Relaxed structures from a DFT study of AlMe3 adsorbed on GaAs(100)-(2×2), ending in As-S pairs

They can include metastable forms and reference structures, such as a clean host or a free molecule. Learned potentials proposed many of the starting structures, and made any amorphous part.

A slab (AlAs36C3Ga32H13S4), relaxed in r2SCAN+rVV10 with the first 36 atoms held:
89
Lattice="11.2952 0 0 0 11.2952 0 0 0 34" pbc="T T F"
H 3.928 4 5
H 10.191 4.471 5
H 9.575 9.648 5
H 4.544 10.119 5
As 6.583 0.917 6.046
As 1.889 1.906 6.046
As 0.935 6.565 6.046
As 7.536 7.554 6.046
As 3.643 3.648 6.442
As 10.476 4.823 6.442
As 9.291 9.296 6.442
As 4.828 10.471 6.442
Ga 2.82 0.202 7.57
Ga 5.652 2.622 7.57
Ga 0.201 2.829 7.589
Ga 2.623 5.642 7.589
Ga 8.467 5.849 7.57
Ga 0.004 8.27 7.57
Ga 5.848 8.477 7.589
Ga 8.271 11.29 7.589
As 9.883 1.412 8.9
As 7.059 4.236 8.859
As 4.236 7.059 8.9
As 1.412 9.883 8.859
As 4.236 1.412 9.121
As 9.883 7.059 9.121
As 1.412 4.236 9.159
As 7.059 9.883 9.159
Ga 0 0 10.432
Ga 5.648 0 10.432
Ga 2.824 2.824 10.432
Ga 8.471 2.824 10.432
Ga 0 5.648 10.432
Ga 5.648 5.648 10.432
Ga 2.824 8.471 10.432
Ga 8.471 8.471 10.432
As 1.456 1.359 11.849
As 7.016 1.462 11.845
As 4.298 4.179 11.841
As 9.82 4.29 11.84
As 7.102 7.009 11.844
As 1.37 7.112 11.846
As 9.948 9.828 11.841
As 4.171 9.94 11.846
Ga 11.271 2.824 13.09
Ga 2.85 5.65 13.09
Ga 5.624 8.471 13.092
Ga 8.493 11.292 13.09
Ga 5.657 2.833 13.419
Ga 8.458 5.634 13.415
Ga 0.017 8.489 13.42
Ga 2.808 11.283 13.432
As 9.882 1.411 14.433
As 1.413 4.237 14.399
As 4.243 7.054 14.435
As 7.066 9.875 14.401
As 4.237 1.411 14.913
As 7.051 4.239 14.924
As 9.88 7.068 14.889
As 1.413 9.882 14.95
Ga 0.264 5.597 16.035
Ga 11.175 0.227 16.086
Ga 8.52 2.56 16.06
Ga 2.597 2.944 16.06
Ga 5.542 5.875 16.096
Ga 2.947 8.24 16.085
Ga 8.244 8.578 16.072
Ga 5.878 11.171 16.058
S 10.442 3.685 17.164
S 3.696 4.771 17.232
S 4.787 9.34 17.228
S 9.338 10.415 17.234
As 7.683 0.76 17.592
As 0.799 2.038 17.592
As 2.051 6.42 17.593
As 6.44 7.691 17.601
H 7.215 4.527 17.978
H 9.659 6.92 17.981
C 7.546 4.269 18.991
C 9.883 6.586 19.003
H 7.272 3.224 19.168
H 10.924 6.854 19.212
Al 9.458 4.676 19.314
H 6.929 4.872 19.669
H 9.262 7.207 19.661
H 10.258 2.596 20.619
H 0.219 3.832 20.634
C 10.433 3.675 20.685
H 10.118 3.982 21.688

A slab (AlAs36C3Ga32H13S4), relaxed in r2SCAN+rVV10 with the first 36 atoms held:
89
Lattice="11.2952 0 0 0 11.2952 0 0 0 34" pbc="T T F"
H 3.928 4 5
H 10.191 4.471 5
H 9.575 9.648 5
H 4.544 10.119 5
As 6.583 0.917 6.046
As 1.889 1.906 6.046
As 0.935 6.565 6.046
As 7.536 7.554 6.046
As 3.643 3.648 6.442
As 10.476 4.823 6.442
As 9.291 9.296 6.442
As 4.828 10.471 6.442
Ga 2.82 0.202 7.57
Ga 5.652 2.622 7.57
Ga 0.201 2.829 7.589
Ga 2.623 5.642 7.589
Ga 8.467 5.849 7.57
Ga 0.004 8.27 7.57
Ga 5.848 8.477 7.589
Ga 8.271 11.29 7.589
As 9.883 1.412 8.9
As 7.059 4.236 8.859
As 4.236 7.059 8.9
As 1.412 9.883 8.859
As 4.236 1.412 9.121
As 9.883 7.059 9.121
As 1.412 4.236 9.159
As 7.059 9.883 9.159
Ga 0 0 10.432
Ga 5.648 0 10.432
Ga 2.824 2.824 10.432
Ga 8.471 2.824 10.432
Ga 0 5.648 10.432
Ga 5.648 5.648 10.432
Ga 2.824 8.471 10.432
Ga 8.471 8.471 10.432
As 1.456 1.361 11.839
As 7.014 1.466 11.849
As 4.301 4.179 11.846
As 9.817 4.291 11.845
As 7.103 7.007 11.84
As 1.37 7.11 11.844
As 9.946 9.828 11.841
As 4.172 9.941 11.845
Ga 8.495 0.001 13.091
Ga 11.27 2.816 13.086
Ga 2.846 5.649 13.091
Ga 5.632 8.472 13.085
Ga 2.809 -0.001 13.421
Ga 5.661 2.838 13.433
Ga 8.446 5.635 13.422
Ga 0.015 8.482 13.415
As 9.889 1.404 14.435
As 1.414 4.225 14.392
As 4.247 7.057 14.426
As 7.067 9.877 14.4
As 4.232 1.419 14.917
As 9.87 7.066 14.89
As 1.405 9.896 14.925
As 7.053 4.24 14.954
Ga 0.169 5.499 16.017
Ga 2.97 8.302 16.042
Ga 5.885 11.185 16.049
Ga 11.18 0.226 16.102
Ga 8.58 2.587 16.075
Ga 2.58 2.941 16.076
Ga 5.532 5.892 16.102
Ga 8.244 8.587 16.076
S 10.426 3.687 17.232
S 4.792 9.349 17.231
S 9.329 10.428 17.247
S 3.654 4.809 17.262
As 1.995 6.464 17.44
As 7.678 0.78 17.58
As 0.783 2.04 17.6
As 6.445 7.702 17.601
H 10.122 7.351 18.054
H 1.09 9.641 18.054
C 10.33 7.089 19.099
C 1.373 9.426 19.092
H 10.09 6.032 19.236
H 2.435 9.66 19.207
Al 0.877 7.586 19.647
H 9.619 7.671 19.7
H 0.81 10.138 19.71
C 1.703 6.775 21.222
H 1.553 5.692 21.259
H 2.78 6.957 21.265
H 1.278 7.184 22.145

A slab (AlAs36C3Ga32H13S4), relaxed in r2SCAN+rVV10 with the first 36 atoms held:
89
Lattice="11.2952 0 0 0 11.2952 0 0 0 34" pbc="T T F"
H 3.928 4 5
H 10.191 4.471 5
H 9.575 9.648 5
H 4.544 10.119 5
As 6.583 0.917 6.046
As 1.889 1.906 6.046
As 0.935 6.565 6.046
As 7.536 7.554 6.046
As 3.643 3.648 6.442
As 10.476 4.823 6.442
As 9.291 9.296 6.442
As 4.828 10.471 6.442
Ga 2.82 0.202 7.57
Ga 5.652 2.622 7.57
Ga 0.201 2.829 7.589
Ga 2.623 5.642 7.589
Ga 8.467 5.849 7.57
Ga 0.004 8.27 7.57
Ga 5.848 8.477 7.589
Ga 8.271 11.29 7.589
As 9.883 1.412 8.9
As 7.059 4.236 8.859
As 4.236 7.059 8.9
As 1.412 9.883 8.859
As 4.236 1.412 9.121
As 9.883 7.059 9.121
As 1.412 4.236 9.159
As 7.059 9.883 9.159
Ga 0 0 10.432
Ga 5.648 0 10.432
Ga 2.824 2.824 10.432
Ga 8.471 2.824 10.432
Ga 0 5.648 10.432
Ga 5.648 5.648 10.432
Ga 2.824 8.471 10.432
Ga 8.471 8.471 10.432
As 1.456 1.36 11.849
As 7.015 1.462 11.846
As 4.298 4.179 11.841
As 9.82 4.29 11.84
As 7.102 7.009 11.844
As 1.37 7.112 11.846
As 9.948 9.829 11.841
As 4.17 9.94 11.846
Ga 11.27 2.824 13.09
Ga 2.85 5.649 13.09
Ga 5.624 8.47 13.092
Ga 8.492 11.292 13.09
Ga 5.656 2.833 13.419
Ga 8.457 5.634 13.414
Ga 0.017 8.489 13.419
Ga 2.808 11.283 13.431
As 9.881 1.411 14.433
As 1.411 4.237 14.399
As 4.242 7.053 14.435
As 7.065 9.876 14.4
As 4.236 1.411 14.913
As 7.051 4.239 14.925
As 9.879 7.068 14.887
As 1.412 9.882 14.95
Ga 0.262 5.596 16.034
Ga 11.174 0.226 16.086
Ga 8.519 2.559 16.06
Ga 2.595 2.944 16.06
Ga 5.541 5.875 16.097
Ga 2.946 8.239 16.084
Ga 8.243 8.578 16.071
Ga 5.877 11.17 16.058
S 10.439 3.684 17.164
S 3.694 4.771 17.233
S 4.786 9.339 17.227
S 9.337 10.414 17.233
As 7.682 0.758 17.592
As 0.797 2.038 17.593
As 2.048 6.42 17.592
As 6.44 7.692 17.601
H 7.195 4.475 17.993
H 9.602 6.903 17.954
C 7.539 4.24 19.009
C 9.849 6.585 18.975
H 7.279 3.196 19.209
H 10.89 6.866 19.162
Al 9.449 4.674 19.312
H 9.233 7.207 19.637
H 6.92 4.851 19.679
H 10.291 2.624 20.639
H 0.231 3.88 20.626
C 10.448 3.705 20.688
H 10.136 4.022 21.689

A slab (AlAs36C3Ga32H13S4), relaxed in r2SCAN+rVV10 with the first 36 atoms held:
89
Lattice="11.2952 0 0 0 11.2952 0 0 0 34" pbc="T T F"
H 3.928 4 5
H 10.191 4.471 5
H 9.575 9.648 5
H 4.544 10.119 5
As 6.583 0.917 6.046
As 1.889 1.906 6.046
As 0.935 6.565 6.046
As 7.536 7.554 6.046
As 3.643 3.648 6.442
As 10.476 4.823 6.442
As 9.291 9.296 6.442
As 4.828 10.471 6.442
Ga 2.82 0.202 7.57
Ga 5.652 2.622 7.57
Ga 0.201 2.829 7.589
Ga 2.623 5.642 7.589
Ga 8.467 5.849 7.57
Ga 0.004 8.27 7.57
Ga 5.848 8.477 7.589
Ga 8.271 11.29 7.589
As 9.883 1.412 8.9
As 7.059 4.236 8.859
As 4.236 7.059 8.9
As 1.412 9.883 8.859
As 4.236 1.412 9.121
As 9.883 7.059 9.121
As 1.412 4.236 9.159
As 7.059 9.883 9.159
Ga 0 0 10.432
Ga 5.648 0 10.432
Ga 2.824 2.824 10.432
Ga 8.471 2.824 10.432
Ga 0 5.648 10.432
Ga 5.648 5.648 10.432
Ga 2.824 8.471 10.432
Ga 8.471 8.471 10.432
As 1.449 1.397 11.846
As 7.012 1.468 11.845
As 9.852 4.273 11.833
As 7.066 7.014 11.848
As 1.371 7.109 11.845
As 9.94 9.834 11.834
As 4.19 9.907 11.834
As 4.293 4.187 11.87
Ga 8.492 0.003 13.083
Ga 2.832 5.662 13.129
Ga 0.037 2.889 13.159
Ga 5.557 8.409 13.161
Ga 2.858 0.023 13.341
Ga 8.424 5.586 13.34
Ga 5.673 2.825 13.45
Ga 0.007 8.492 13.392
As 9.895 1.433 14.416
As 7.038 9.871 14.381
As 1.47 4.282 14.547
As 4.186 6.998 14.582
As 9.817 7.023 14.774
As 1.45 9.95 14.814
As 4.246 1.373 14.893
As 7.102 4.227 14.927
Ga 8.149 8.431 15.947
Ga 0.042 0.325 15.975
Ga 8.603 2.576 16.09
Ga 0.074 5.575 16.064
Ga 2.897 8.394 16.094
Ga 5.896 11.161 16.064
Ga 2.782 2.992 16.173
Ga 5.482 5.689 16.196
S 9.45 10.31 17.02
S 10.446 3.699 17.265
S 4.785 9.329 17.266
S 4.18 4.282 17.42
As 1.076 7.38 17.463
As 7.768 0.689 17.6
As 0.84 2.068 17.578
As 6.42 7.643 17.574
Al 10.74 9.018 18.668
H 2.581 5.852 18.839
H 1.486 10.6 18.924
H 9.149 6.991 18.963
C 1.823 6.587 19.106
C 9.513 7.811 19.59
C 0.671 10.248 19.565
H 1.011 6.112 19.655
H 2.261 7.385 19.704
H 8.633 8.331 19.98
H 0.163 11.133 19.955
H 10.024 7.352 20.444
H 1.138 9.74 20.416
